Relaxed surfaces of BeN2Mg2 (R-3m)

Miller indices refer to the conventional cell with roughly a = 3.6 Å, c = 16.5 Å. A slab's termination, or an adsorbate's site, needn't be the most stable one. Unless it was free, the lattice is the bulk crystal's, which may come from another functional.

A (10-11) slab (5 Be, 10 Mg and 10 N atoms), relaxed in r2SCAN:
25
Lattice="3.5951 0 0 -1.7975 5.6181 0 0 0 27.9211" pbc="T T F"
Mg 0 3.317 7.362
Be 1.798 5.48 7.725
N 0 1.359 7.753
N 1.798 3.965 8.015
Mg 1.798 1.759 8.616
Mg 1.798 4.135 10.172
N 1.798 2.036 10.686
Be 1.798 0.537 10.938
N 0 4.647 11.141
Mg 0 2.546 11.606
Mg 0 4.758 13.264
N 0 2.651 13.708
Be 0 1.15 13.961
N 1.798 5.267 14.213
Mg 1.798 3.161 14.657
Mg 1.798 5.372 16.315
N 1.798 3.272 16.78
Be 1.798 1.764 16.983
N 1.798 0.265 17.235
Mg 0 3.784 17.75
Mg 1.798 0.542 19.305
N 0 3.954 19.906
N 0 0.942 20.168
Be 0 2.439 20.196
Mg 1.798 4.602 20.56

A (0001) slab (3 Be, 6 Mg and 6 N atoms), relaxed in r2SCAN:
15
Lattice="3.5951 0 0 -1.7975 3.1134 0 0 0 29.0343" pbc="T T F"
Mg 0 0 7.213
N 0 2.076 7.463
Be 0 2.076 8.996
N 0 2.076 10.52
Mg 1.798 1.038 10.831
Mg 0 2.076 12.681
N 1.798 1.038 12.994
Be 1.798 1.038 14.517
N 1.798 1.038 16.041
Mg 0 0 16.353
Mg 1.798 1.038 18.204
N 0 0 18.514
Be 0 0 20.038
N 0 0 21.572
Mg 0 2.076 21.821

A (11-20) slab (6 Be, 12 Mg and 12 N atoms), relaxed in r2SCAN:
30
Lattice="5.8986 0 0 -2.1911 5.8286 0 0 0 23.3077" pbc="T T F"
Be 0 0 7.03
N 1.45 0.466 7.215
N 2.258 5.363 7.215
Mg 3.35 1.219 7.273
Mg 0.358 4.609 7.273
N 3.369 2.403 8.939
Be -1.096 2.914 8.92
N 0.339 3.426 8.939
Mg 1.299 1.583 8.954
Mg 2.409 4.245 8.954
Mg 3.439 1.301 10.742
Mg 0.269 4.528 10.742
Be 0 0 10.781
N 1.427 0.531 10.772
N 2.28 5.297 10.772
N 3.376 2.383 12.536
Be -1.096 2.914 12.526
N 0.332 3.445 12.536
Mg 1.364 1.614 12.566
Mg 2.343 4.215 12.566
Be 0 0 14.388
N 1.434 0.511 14.369
Mg 3.505 1.331 14.354
Mg 0.203 4.498 14.354
N 2.273 5.317 14.369
Mg 1.454 1.695 16.035
Mg 2.254 4.134 16.035
N 3.354 2.449 16.093
N 0.354 3.38 16.093
Be -1.096 2.914 16.278

A (10-10) slab (10 Be, 20 Mg and 20 N atoms), relaxed in r2SCAN:
50
Lattice="3.5951 0 0 0 16.5641 0 0 0 25.736" pbc="T T F"
Be 1.798 5.388 8.053
Mg 0 3.082 8.183
N 1.798 3.851 8.243
N 1.798 6.868 8.327
Mg 1.798 8.868 8.295
N 0 9.424 9.048
Be 0 10.97 9.075
Mg 0 7.093 9.246
N 0 12.435 9.427
Mg 0 14.441 9.417
N 1.798 14.998 10.149
Be 1.798 16.549 10.158
Mg 1.798 12.653 10.344
N 1.798 1.48 10.39
Mg 1.798 3.583 10.356
Mg 0 9.182 11.189
N 0 3.951 11.313
Be 0 5.48 11.346
N 0 7.003 11.341
Mg 0 1.759 11.397
N 1.798 9.515 12.225
Mg 1.798 7.368 12.327
Mg 1.798 14.716 12.286
Be 1.798 11.03 12.36
N 1.798 12.552 12.446
N 0 15.055 13.29
Be 0 0.012 13.376
Mg 0 3.675 13.409
N 0 1.527 13.511
Mg 0 12.89 13.45
Mg 1.798 9.284 14.339
N 1.798 4.04 14.395
Be 1.798 5.563 14.39
N 1.798 7.092 14.423
Mg 1.798 1.861 14.547
N 0 9.563 15.346
Mg 0 7.46 15.38
Mg 0 14.954 15.392
Be 0 11.058 15.578
N 0 12.609 15.587
Mg 1.798 13.166 16.319
N 1.798 15.172 16.309
Mg 1.798 3.949 16.49
Be 1.798 0.073 16.661
N 1.798 1.619 16.688
Mg 0 2.175 17.441
N 0 4.175 17.409
N 0 7.192 17.493
Mg 1.798 7.96 17.553
Be 0 5.655 17.683
